Relaxed structures: amorphous Si55Al30B15 oxynitride with 47% N

A learned potential made each cell by melting and quenching, and DFT then relaxed it at 0 K.

A cell of the glass, with its volume free (Al12B6N28O31Si23), relaxed in r2SCAN+rVV10:
100
Lattice="10.5151 0 0 0 10.5151 0 0 0 10.5151" pbc="T T T"
Si 2.24 9.76 0.017
O 7.497 6.989 0.194
N 2.889 8.275 0.631
Si 6.873 5.589 0.693
O 10.099 6.294 0.911
O 8.219 9.331 0.853
O 2.194 0.375 1.132
B 5.509 9.644 1.22
O 5.492 6.03 1.43
N 9.755 2.745 1.528
N 5.491 2.946 1.506
N 5.056 0.416 1.721
B 5.972 1.522 1.747
Si 3.735 3.314 1.669
B 8.886 1.594 1.817
B 6.918 3.268 1.766
N 7.611 4.498 1.752
N 7.418 1.883 1.853
O 9.495 0.436 2.144
O 5.603 8.598 2.071
Si 3.372 0.46 2.271
Si 2.66 8.063 2.312
Si 8.644 9.578 2.399
Al 10.29 6.911 2.498
Si 5.423 7.13 2.616
N 3.159 2.042 2.732
Al 9.088 3.956 2.783
N 3.286 4.43 2.929
O 3.776 6.895 2.946
O 1.36 7.391 2.881
O 9.297 8.231 2.935
N 3.021 9.531 3.158
O 9.987 5.418 3.396
O 7.464 9.999 3.462
B 3.523 5.559 3.725
Si 3.141 3.059 4.069
N 6.09 7.022 4.117
N 8.77 3.612 4.612
Si 3.294 9.577 4.832
O 9.597 10.455 4.842
O 4.46 2.997 5.013
O 1.86 3.171 5.036
Si 9.423 5.122 4.959
Si 7.941 10.388 4.997
O 4.249 0.303 5.098
N 3.767 5.579 5.126
O 8.494 6.43 5.234
Si 4.827 6.883 5.386
Si 7.213 7.38 5.382
O 3.904 8.216 5.415
N 7.17 1.17 5.791
O 1.962 9.714 5.827
Al 0.188 9.665 5.924
N 7.7 8.957 5.973
Al 8.351 2.578 6.094
N 0.019 5.208 6.245
Al 5.339 0.997 6.288
Al 0.949 3.654 6.443
Al 3.967 4.016 6.384
N 6.025 7.005 6.561
O 10.203 2.419 6.862
N 10.13 8.034 6.955
O 4.146 2.057 7.274
Si 9.971 6.343 7.364
Si 8.759 9.095 7.405
O 5.11 4.651 7.509
N 9.911 10.36 7.526
B 2.803 2.153 7.625
O 7.762 3.351 7.6
N 5.019 10.019 7.625
N 2.383 3.605 7.721
Al 6.045 8.417 7.689
Al 3.01 10.014 7.663
N 1.907 1.061 7.776
O 8.429 5.922 7.909
Si 0.183 1.248 7.966
O 2.518 8.351 8.234
Al 0.728 8.287 8.538
Si 7.893 4.558 8.599
N 7.674 8.724 8.612
Si 5 5.625 8.759
N 0.35 6.509 8.825
O 5.118 7.294 8.929
Si 5.14 0.045 9.268
Si 2.525 4.173 9.439
N 3.401 5.632 9.38
O 5.769 1.512 9.453
O 10.282 1.821 9.457
O 3.469 10.377 9.539
Al 3.377 7.422 9.557
N 6.392 4.758 9.673
O 9.163 4.349 9.752
O 0.835 9.493 9.813
Al 5.323 3.042 10.072
Si 10.484 5.547 10.103
Si 7.367 8.574 10.245
N 1.01 4.197 10.267
N 5.856 9.445 10.372
Si 10.282 3.037 10.497
N 3.534 3.236 10.472

A cell of the glass, with its volume free (Al12B6N26O30Si21), relaxed in r2SCAN+rVV10:
95
Lattice="10.4345 0 0 0 10.4345 0 0 0 10.4345" pbc="T T T"
O 9.117 2.761 0.033
B 8.61 5.419 0.338
Al 9.693 1.176 0.554
N 5.593 9.818 0.619
N 3.033 9.209 0.692
O 9.474 6.349 0.836
Al 7.488 2.98 0.914
N 7.701 4.733 1.147
N 0.497 8.325 1.082
Si 1.477 9.737 1.174
Al 7.126 0.179 1.347
O 4.336 2.518 1.382
Al 4.252 6.203 1.621
Si 4.437 9.188 1.714
Si 10.337 7.06 2.057
O 3.166 4.872 2.229
O 7.997 9.417 2.194
N 7.308 1.832 2.312
O 5.538 5.097 2.4
N 1.491 0.354 2.549
N 9.907 2.045 2.493
B 0.564 1.364 2.585
Al 4.479 3.695 2.64
Si 7.196 5.303 2.623
O 0.933 5.93 2.647
O 7.27 6.91 2.637
N 4.24 7.721 2.642
O 4.639 10.133 3.12
Si 8.034 8.232 3.265
Si 2.058 5.101 3.436
Si 8.395 2.46 3.476
N 9.648 7.684 3.513
N 7.953 4.236 3.814
Al 4.091 1.175 3.875
O 1.667 3.661 4.032
N 4.481 2.885 4.179
Si 3.395 7.708 4.154
N 1.941 8.598 4.231
Si 1.627 10.206 4.19
N 2.946 6.096 4.598
O 2.532 0.984 4.73
N 7.2 8.746 4.67
Al 5.616 9.552 4.756
O 0.162 10.212 4.983
N 8.634 1.796 5.065
B 8.176 4.967 5.096
Al 0.169 8.118 5.061
O 7.645 6.223 5.207
O 5.236 0.747 5.313
O 4.405 8.331 5.437
Al 2.101 2.961 5.608
Si 4.971 2.424 5.734
Si 9.743 0.864 5.922
Si 7.684 7.683 5.955
O 8.75 4.401 6.18
Si 2.595 5.958 6.274
O 0.613 1.897 6.433
Al 7.902 2.919 6.368
O 6.226 3.115 6.362
N 9.278 8.16 6.412
O 1.541 7.344 6.527
N 1.698 4.576 6.57
N 3.582 2.473 6.656
O 6.547 7.738 7.114
Al 4.838 7.71 7.222
N 9.188 0.107 7.348
N 3.785 6.22 7.511
B 9.291 9.096 7.504
B 0.77 2.363 7.784
B 1.048 7.304 7.875
Si 0.879 4.857 8.024
O 8.075 2.448 8.111
O 0.14 6.309 8.081
Si 3.427 2.315 8.3
N 10.418 3.457 8.252
O 6.378 10.349 8.393
O 1.829 1.984 8.495
Al 7.903 0.669 8.604
O 4.293 8.816 8.708
N 1.562 8.157 8.947
O 9.371 8.672 8.864
Si 8.975 3.514 9.018
Si 3.537 5.338 9.055
N 4.083 3.702 9.218
O 1.934 5.07 9.242
N 4.204 1.182 9.333
O 8.621 5.031 9.407
Si 5.137 10.19 9.405
Si 3.108 8.082 9.775
Si 0.2 8.852 9.86
O 6.384 2.491 10.15
Si 4.787 2.529 10.261
N 3.863 6.574 10.267
N 0.563 0.076 10.377
O 8.217 0.437 10.352

A cell of the glass, with its volume free (Al12B6N28O31Si23), relaxed in r2SCAN+rVV10:
100
Lattice="10.5889 0 0 0 10.5889 0 0 0 10.5889" pbc="T T T"
O 10.509 7.28 0.079
O 5.271 10.327 0.065
Si 5.563 1.283 0.299
Si 1.669 2.579 0.318
O 0.057 9.84 0.325
N 7.317 1.465 0.384
N 0.198 3.451 0.353
B 9.195 9.594 0.378
Al 2.936 7.312 0.705
N 8.186 6.155 0.783
O 2.735 3.647 0.897
Al 5.475 8.888 0.982
Si 9.448 7.231 1.297
O 9.504 1.225 1.404
B 8.089 1.085 1.538
N 8.8 8.865 1.523
O 1.416 1.526 1.584
O 4.919 1.814 1.66
N 5.804 5.607 1.65
O 4.005 8.242 1.742
B 7.179 5.957 1.783
Al 0.342 0.185 2.017
N 2.303 6.192 1.99
Al 10.367 2.839 2.081
Si 2.456 4.569 2.189
N 6.239 8.849 2.644
O 10.168 6.845 2.661
N 7.725 0.526 2.805
O 8.703 3.325 2.891
Si 7.765 9.393 2.884
Al 4.442 2.452 3.124
O 0.948 4.011 3.067
O 7.703 6.025 3.13
N 3.77 4.113 3.18
Si 5.133 5.136 3.273
O 0.847 9.74 3.326
Al 2.675 6.767 3.641
Al 4.826 8.301 3.554
O 10.38 1.58 3.681
Al 8.577 1.714 3.835
Si 8.063 4.535 3.852
O 3.03 8.526 4.044
N 6.388 4.14 4.149
Al 9.163 6.924 4.057
N 4.529 6.489 4.205
N 8.521 8.644 4.271
Si 0.462 4.715 4.579
Si 1.843 9.512 4.593
N 9.392 5.163 4.732
N 4.807 1.929 4.792
N 1.532 5.99 4.856
N 2.309 0.479 5.186
Al 0.737 1.503 5.193
N 7.696 2.084 5.368
Si 6.163 2.88 5.36
O 0.641 3.335 5.604
N 5.346 8.49 5.571
B 8.401 8.896 5.643
O 1.24 8.512 5.782
Si 3.736 1.206 5.94
Si 4.723 6.945 5.944
Si 1.63 6.959 6.269
Si 5.977 9.813 6.29
N 7.68 10.051 6.255
O 8.965 7.935 6.471
Si 8.338 1.081 6.582
N 10.006 1.512 6.561
O 5.801 5.996 6.723
B 10.412 2.9 6.81
N 5 0.41 6.922
O 3.113 2.304 6.945
N 6.08 3.306 7.017
N 3.246 6.817 6.96
N 0.396 6.332 7.303
Si 5.776 4.755 7.803
Si 9.747 7.392 7.777
N 10.413 3.779 7.905
B 0.678 5.017 7.906
Al 5.713 1.772 7.97
O 7.498 1.22 8.123
O 4.186 4.513 8.176
Al 2.85 3.211 8.379
N 1.894 4.825 8.525
Si 3.23 5.875 8.489
O 10.518 8.648 8.521
O 8.708 6.591 8.706
O 9.627 1.696 9.329
N 6.353 5.316 9.327
O 2.192 2.053 9.505
O 5.137 2.111 9.546
Si 9.92 3.288 9.518
Si 8.238 0.982 9.615
O 8.533 4.078 9.672
Si 7.979 5.586 9.745
O 8.486 9.981 9.878
N 3.802 6.314 10.009
Si 0.644 8.568 9.975
O 2.186 8.468 10.185
Si 5.41 6.201 10.497
O 6.058 7.675 10.483

A cell of the glass, with its volume free (Al12B6N26O30Si21), relaxed in r2SCAN+rVV10:
95
Lattice="10.343 0 0 0 10.343 0 0 0 10.343" pbc="T T T"
O 3.598 0.52 0.173
N 6.096 1.293 0.391
N 10.172 2.989 0.649
O 5.226 3.752 0.58
Si 1.506 2.77 0.672
N 1.051 9.67 0.67
Al 3.851 4.922 0.854
O 9.028 8.063 0.897
Si 0.255 8.195 0.871
Si 7.703 1.16 1.003
Al 7.329 8.364 1.121
Si 4.751 0.612 1.226
O 2.575 3.813 1.151
O 1.764 1.664 1.914
N 7.807 2.572 1.948
O 7.618 10.077 1.885
N 9.129 5.234 1.964
O 4.752 9.463 2.022
Si 9.273 3.454 2.07
Al 6.057 3.188 2.183
N 4.148 6.006 2.324
Si 1.052 10.314 2.259
O 1.73 6.056 2.354
Si 7.664 5.715 2.458
N 6.82 7.161 2.475
N 4.617 1.772 2.724
B 2.921 6.523 2.734
O 0.649 8.511 2.719
O 10.018 0.555 2.85
N 6.437 4.731 3.126
Al 0.284 5.401 3.135
Si 2.849 1.734 3.233
Si 5.531 6.211 3.263
Si 3.798 9.336 3.349
N 2.481 0.014 3.358
N 10.238 3.626 3.484
Al 8.528 10.342 3.581
N 2.961 7.732 3.783
Si 1.131 7.925 4.197
Al 5.625 1.212 4.372
N 7.431 1.148 4.492
N 2.189 2.604 4.504
O 0.446 6.518 4.47
O 4.913 9.81 4.537
O 8.791 8.927 4.583
Si 0.46 2.789 4.821
N 5.064 6.709 4.891
B 3.81 7.409 5.013
N 9.763 1.685 5.547
B 8.251 1.82 5.487
O 0.86 8.861 5.577
N 4.897 2.295 5.683
Al 2.699 3.573 5.99
Si 9.46 8.748 6.031
O 3.637 4.99 6.134
O 0.886 3.901 6.228
N 3.442 8.123 6.192
Al 4.962 9.256 6.287
Si 5.028 5.749 6.422
O 6.223 4.671 6.55
N 7.667 2.557 6.581
Si 6.088 3.038 6.644
O 9.337 7.267 6.627
O 3.891 0.185 6.892
Al 2.273 9.503 7.008
Si 4.15 1.761 7.167
O 9.188 9.835 7.156
Al 10.002 1.016 7.285
O 6.271 8.947 7.324
N 2.725 2.554 7.494
B 8.729 6.382 7.474
N 9.199 5.052 7.656
Si 0.237 4.136 7.784
O 2.05 6.49 7.815
N 1.335 0.469 7.911
N 4.974 6.704 7.867
Si 3.401 7.434 7.872
Al 8.235 3.558 8.003
N 5.34 2.462 8.165
O 7.611 6.76 8.163
B 1.91 1.732 8.29
N 9.847 2.594 8.411
Si 6.341 7.72 8.415
N 2.892 8.782 8.646
O 1.16 4.567 9.054
Si 1.778 6.048 9.365
O 7.312 3.492 9.458
O 1.808 1.918 9.676
Si 5.921 2.735 9.724
Al 2.225 10.083 9.684
B 9.603 2.277 9.85
O 3.25 5.956 9.982
O 6.415 8.218 9.962
O 8.781 1.176 10.108
O 0.818 6.992 10.279

A cell of the glass, with its volume free (Al12B6N28O31Si23), relaxed in r2SCAN+rVV10:
100
Lattice="10.6904 0 0 0 10.6904 0 0 0 10.6904" pbc="T T T"
Al 10.205 0.775 0.062
B 1.109 4.476 0.28
O 7.095 6.761 0.316
O 0.894 1.576 0.844
N 5.341 5.381 0.799
N 10.592 4.864 0.863
Al 9.229 3.656 0.954
Al 4.061 4.174 1.08
B 5.926 6.661 1.136
O 2.267 4.438 1.17
N 3.17 8.804 1.172
O 9.592 10.296 1.239
O 5.25 2.665 1.532
O 5.517 7.656 1.962
N 0.25 7.934 2.149
Al 10.496 6.106 2.233
Si 1.357 1.103 2.274
Si 1.807 8.635 2.265
O 8.793 3.113 2.536
Si 4.257 8.516 2.51
Si 10.246 9.523 2.51
N 1.194 10.204 2.654
O 8.828 5.983 2.767
Al 2.075 4.017 2.968
O 3.928 4.067 2.966
Si 5.149 2.93 3.142
O 4.699 9.927 3.147
N 1.831 2.233 3.329
N 2.854 7.928 3.417
O 0.861 5.167 3.517
O 6.506 3.462 3.764
O 4.625 1.629 3.917
Si 8.11 3.182 3.971
N 9.525 9.774 4.078
Si 8.672 6.012 4.362
B 4.688 10.605 4.382
O 4.856 7.255 4.55
Al 2.998 1.788 4.686
O 7.391 6.938 4.786
O 8.562 4.466 4.914
Si 3.274 7.307 4.915
N 8.551 1.931 5.024
N 9.953 6.779 5.135
O 5.9 10.406 5.08
N 3.373 0.083 5.194
Si 9.051 0.319 5.178
Al 0.683 5.694 5.247
O 3.009 3.32 5.448
Al 9.401 8.465 5.441
N 2.503 6.009 5.575
Si 6.014 6.966 5.624
O 5.558 5.515 6.209
O 3.234 8.49 6.215
B 2.871 9.971 6.172
N 8.263 9.899 6.341
O 10.197 0.808 6.448
Si 2.586 4.521 6.42
Si 6.516 9.8 6.443
Al 9.324 2.457 6.676
N 0.859 4.398 6.714
N 6.02 8.186 6.799
O 5.858 3.095 7.046
O 10.384 8.578 7.024
Si 5.305 4.603 7.536
N 2.195 10.064 7.451
N 5.914 0.197 7.713
Al 9.787 10.199 7.705
N 3.592 4.356 7.826
O 8.242 6.97 7.774
Si 6.393 1.82 7.906
O 8.086 1.847 7.858
Si 2.996 8.569 7.946
O 9.454 3.681 8.103
Si 9.635 7.591 8.178
Si 0.166 4.562 8.264
Al 6.614 7.326 8.328
O 2.382 1.926 8.397
N 2.314 7.261 8.636
Si 1.738 0.47 8.668
N 6.072 5.556 8.73
N 10.589 6.262 8.689
B 1.174 6.733 8.775
O 0.096 0.483 8.945
Si 2.798 3.396 9.006
N 4.206 8.946 9.047
N 9.409 8.96 9.243
Si 5.548 10.001 9.155
Si 8.123 2.799 9.448
N 6.443 2.371 9.501
N 1.327 4.143 9.538
N 6.818 8.909 9.465
B 8.124 9.004 9.578
O 2.188 10.472 10.066
O 3.822 3.096 10.264
Si 6.599 5.325 10.312
O 7.91 4.306 10.375
N 4.89 0.129 10.519
N 9.165 2.183 10.533
Si 3.56 9.714 10.507
Al 5.181 1.886 10.672

A cell of the glass, with its volume free (Al12B6N26O30Si21), relaxed in r2SCAN+rVV10:
95
Lattice="10.2898 0 0 0 10.2898 0 0 0 10.2898" pbc="T T T"
N 4.079 8.303 0.047
O 7.635 1.727 0.246
Al 3.255 1.869 0.241
Al 8.009 7.343 0.29
Si 5.452 9.301 0.271
O 3.395 5.552 0.405
Si 0.106 9.324 0.35
N 7.319 4.137 0.593
O 6.662 8.352 0.866
Al 6.277 2.633 0.989
O 0.926 4.98 1.044
Si 8.962 1.273 1.099
Si 3.73 6.983 1.155
O 9.887 2.51 1.497
B 1.66 8.563 1.47
O 5.091 10.16 1.624
Si 7.76 4.843 2.025
N 0.664 9.415 2.02
N 8.101 6.582 2.107
N 2.377 7.543 2.082
N 3.185 1.712 2.183
Al 0.276 3.887 2.196
N 4.917 6.697 2.372
Al 6.485 7.649 2.508
N 8.621 0.5 2.55
O 5.811 2.024 2.749
Si 4.52 0.811 2.778
B 9.334 6.296 3.015
N 4.247 4.047 3.147
N 9.247 4.777 3.147
Al 0.006 0.104 3.361
Si 2.946 2.936 3.394
O 1.351 3.407 3.485
N 7.067 4.169 3.466
Si 4.242 5.712 3.619
Si 1.719 7.187 3.609
N 10.288 7.049 3.735
N 6.748 8.931 3.762
Si 5.647 3.367 3.853
Si 7.789 10.225 3.86
O 2.656 5.904 4.019
B 8.279 4.259 4.229
O 4.459 0.276 4.274
O 2.208 8.38 4.645
O 9.118 9.438 4.685
N 0.368 1.077 4.921
O 5.219 5.762 4.87
O 7.435 1.098 4.978
B 6.609 8.267 5.047
N 2.965 2.544 5.055
Al 1.178 2.644 5.277
O 7.626 7.305 5.436
Al 9.466 7.604 5.424
N 5.575 3.162 5.555
N 8.371 3.999 5.657
N 5.483 8.242 5.882
Al 4.713 9.85 5.85
Si 9.988 10.25 6
Al 5.956 6.546 6.201
Si 3.987 3.005 6.286
Si 1.939 8.351 6.254
O 9.866 6.195 6.401
N 0.351 8.784 6.517
Si 7.378 1.072 6.637
Si 6.824 3.753 6.577
O 2.329 6.827 6.715
Si 9.515 4.714 6.786
O 3.025 9.61 6.808
O 5.975 0.327 6.904
N 0.825 3.911 6.887
O 8.814 0.438 7.034
O 3.453 4.452 6.953
N 6.461 5.243 7.343
Si 2.097 5.295 7.254
N 4.017 1.816 7.491
O 1.352 1.348 7.647
N 7.079 2.461 7.755
Si 2.849 0.684 7.888
O 8.636 4.766 8.256
B 7.442 5.632 8.297
Si 0.969 2.753 8.462
Al 5.502 1.37 8.552
O 1.628 5.561 8.782
O 9.771 2.708 8.957
O 7.367 6.603 9.178
Al 8.156 3.169 9.332
O 5.993 10.181 9.378
N 3.156 0.266 9.484
N 2.138 3.139 9.675
B 2.953 9.182 9.964
O 4.99 2.294 10.148
O 9.757 0.439 10.241
Si 2.035 4.804 10.173
O 9.416 8.151 10.235
N 1.654 8.741 10.274
